Relaxed structures from a DFT study of these cases:
- tetrakis(dimethylamido)hafnium adsorbed on a full inhibitor layer of trimethoxy(propyl)silane (bound by Si(nPr)(OMe)3 → SiC5H13O2* + CH2O* + ½ H2; 2.0 per nm²) on bare Mo(110)
- the reaction Hf(NMe2)4 → C8H23HfN4* + H* (by C-H scission; Hf(NMe2)4 = tetrakis(dimethylamido)hafnium) at a full inhibitor layer of trimethoxy(propyl)silane (bound by Si(nPr)(OMe)3 → SiC5H13O2* + CH2O* + ½ H2; 2.0 per nm²) on bare Mo(110)
- the reaction Hf(NMe2)4 → Hf(NMe2)3* + NMe2* (Hf(NMe2)4 = tetrakis(dimethylamido)hafnium) at a full inhibitor layer of trimethoxy(propyl)silane (bound by Si(nPr)(OMe)3 → SiC5H13O2* + CH2O* + ½ H2; 2.0 per nm²) on bare Mo(110)
- the reaction [C5H13O2Si]* + Hf(NMe2)4 → NMe2* + [C5H13O2Si]Hf(NMe2)3* (Hf(NMe2)4 = tetrakis(dimethylamido)hafnium) at a full inhibitor layer of trimethoxy(propyl)silane (bound by Si(nPr)(OMe)3 → SiC5H13O2* + CH2O* + ½ H2; 2.0 per nm²) on bare Mo(110)
- tetrakis(dimethylamido)hafnium adsorbed on a full inhibitor layer of trimethoxy(propyl)silane (bound by Si(nPr)(OMe)3 → SiC5H13O2* + CH2O* + ½ H2; 2.0 per nm²), less one molecule per cell, on bare Mo(110)
- the reaction Hf(NMe2)4 → C8H23HfN4* + H* (by C-H scission; Hf(NMe2)4 = tetrakis(dimethylamido)hafnium) at a full inhibitor layer of trimethoxy(propyl)silane (bound by Si(nPr)(OMe)3 → SiC5H13O2* + CH2O* + ½ H2; 2.0 per nm²), less one molecule per cell, on bare Mo(110)

They can include metastable forms and reference structures, such as a clean host or a free molecule. Learned potentials proposed many of the starting structures, and made any amorphous part.

A slab (C12H30Mo88O6Si2), relaxed in r2SCAN+rVV10 with the first 44 atoms held:
138
Lattice="12.9631 0 0 -6.1003 11.8623 0 0 0 27.5" pbc="T T F"
Mo 6.482 0 6
Mo 9.15 0.539 6
Mo 11.819 1.078 6
Mo 1.525 1.618 6
Mo 4.194 2.157 6
Mo 6.863 2.696 6
Mo 9.532 3.235 6
Mo -0.762 3.774 6
Mo 1.906 4.314 6
Mo 4.575 4.853 6
Mo 7.244 5.392 6
Mo -3.05 5.931 6
Mo -0.381 6.47 6
Mo 2.288 7.01 6
Mo 4.957 7.549 6
Mo 7.625 8.088 6
Mo -2.669 8.627 6
Mo 0 9.166 6
Mo 2.669 9.706 6
Mo 5.338 10.245 6
Mo -4.957 10.784 6
Mo -2.288 11.323 6
Mo 0 0 8.223
Mo 2.669 0.539 8.223
Mo 5.338 1.078 8.223
Mo 8.007 1.618 8.223
Mo 10.676 2.157 8.223
Mo 0.381 2.696 8.223
Mo 3.05 3.235 8.223
Mo 5.719 3.774 8.223
Mo 8.388 4.314 8.223
Mo -1.906 4.853 8.223
Mo 0.763 5.392 8.223
Mo 3.431 5.931 8.223
Mo 6.1 6.47 8.223
Mo 8.769 7.01 8.223
Mo -1.525 7.549 8.223
Mo 1.144 8.088 8.223
Mo 3.813 8.627 8.223
Mo 6.482 9.166 8.223
Mo -3.813 9.706 8.223
Mo -1.144 10.245 8.223
Mo 1.525 10.784 8.223
Mo 4.194 11.323 8.223
Mo 4.199 2.167 10.418
Mo 7.212 5.401 10.429
Mo -0.403 6.495 10.434
Mo 2.315 6.992 10.438
Mo -2.31 11.328 10.43
Mo 9.161 0.548 10.475
Mo 11.828 1.072 10.46
Mo 1.515 1.613 10.456
Mo 6.878 2.699 10.476
Mo 9.542 3.225 10.485
Mo -0.766 3.766 10.471
Mo 1.907 4.309 10.454
Mo 4.579 4.847 10.479
Mo -3.053 5.937 10.466
Mo 4.944 7.551 10.468
Mo 7.633 8.095 10.459
Mo -2.674 8.637 10.464
Mo -0.005 9.176 10.455
Mo 2.671 9.695 10.475
Mo 5.329 10.243 10.461
Mo -4.965 10.78 10.465
Mo 0.411 11.842 10.451
Mo 5.279 1.106 12.509
Mo 2.663 0.525 12.595
Mo 0.424 2.715 12.635
Mo 3.039 3.2 12.599
Mo 8.418 4.315 12.627
Mo 0.722 5.41 12.553
Mo 6.105 6.469 12.582
Mo 8.775 7.029 12.595
Mo -1.488 7.639 12.643
Mo 1.176 8.031 12.584
Mo 3.812 8.609 12.607
Mo 6.472 9.15 12.606
Mo -3.811 9.703 12.608
Mo 1.531 10.802 12.637
Mo 4.199 11.295 12.583
Mo -6.081 11.852 12.579
Mo 7.982 1.572 12.735
Mo 10.69 2.136 12.68
Mo 5.793 3.811 12.707
Mo -1.873 4.938 12.662
Mo 3.47 5.915 12.661
Mo -1.179 10.274 12.651
C 1.458 4.15 14.313
O 2.858 4.444 14.251
C -0.092 8.809 14.338
O 0.145 10.216 14.265
H 0.923 5.115 14.604
H 0.907 8.306 14.6
Si 5.891 1.83 14.803
Si 9.639 3.892 14.82
O 10.472 2.369 14.878
O 5.772 3.532 14.906
O -1.873 4.849 14.946
O 7.589 1.545 15.008
H 1.247 3.467 15.145
H -0.732 8.58 15.194
H 3.113 1.205 15.407
H 12.067 1.195 15.406
H -2.482 6.8 15.364
H -0.763 6.413 15.637
H 9.16 0.41 15.67
C -1.782 6.035 15.729
C 11.469 1.998 15.84
H 1.471 11.496 15.848
C 8.116 0.578 15.928
H 4.396 4.735 15.857
H 6.088 5.305 15.886
C 5.436 4.434 15.966
H -0.852 2.853 16.065
H 5.216 0.066 16.329
C 5.054 1.151 16.347
C 3.552 1.441 16.388
H 7.824 3.668 16.419
H 3.383 2.514 16.531
C 8.796 4.158 16.488
H 8.571 5.234 16.51
H 10.985 1.648 16.753
H -1.996 5.815 16.777
H 8.039 0.969 16.947
H 5.592 3.944 16.929
H 5.543 1.525 17.258
H -3.18 11.437 17.278
C 2.816 0.648 17.46
H 1.748 0.881 17.465
C 9.475 3.744 17.799
H 10.529 4.04 17.814
H 9.475 2.653 17.878
H 3.213 0.859 18.456
H 7.719 4.021 19.039
C 8.766 4.332 19.014
H 8.781 5.424 18.979
H 9.234 4.018 19.949
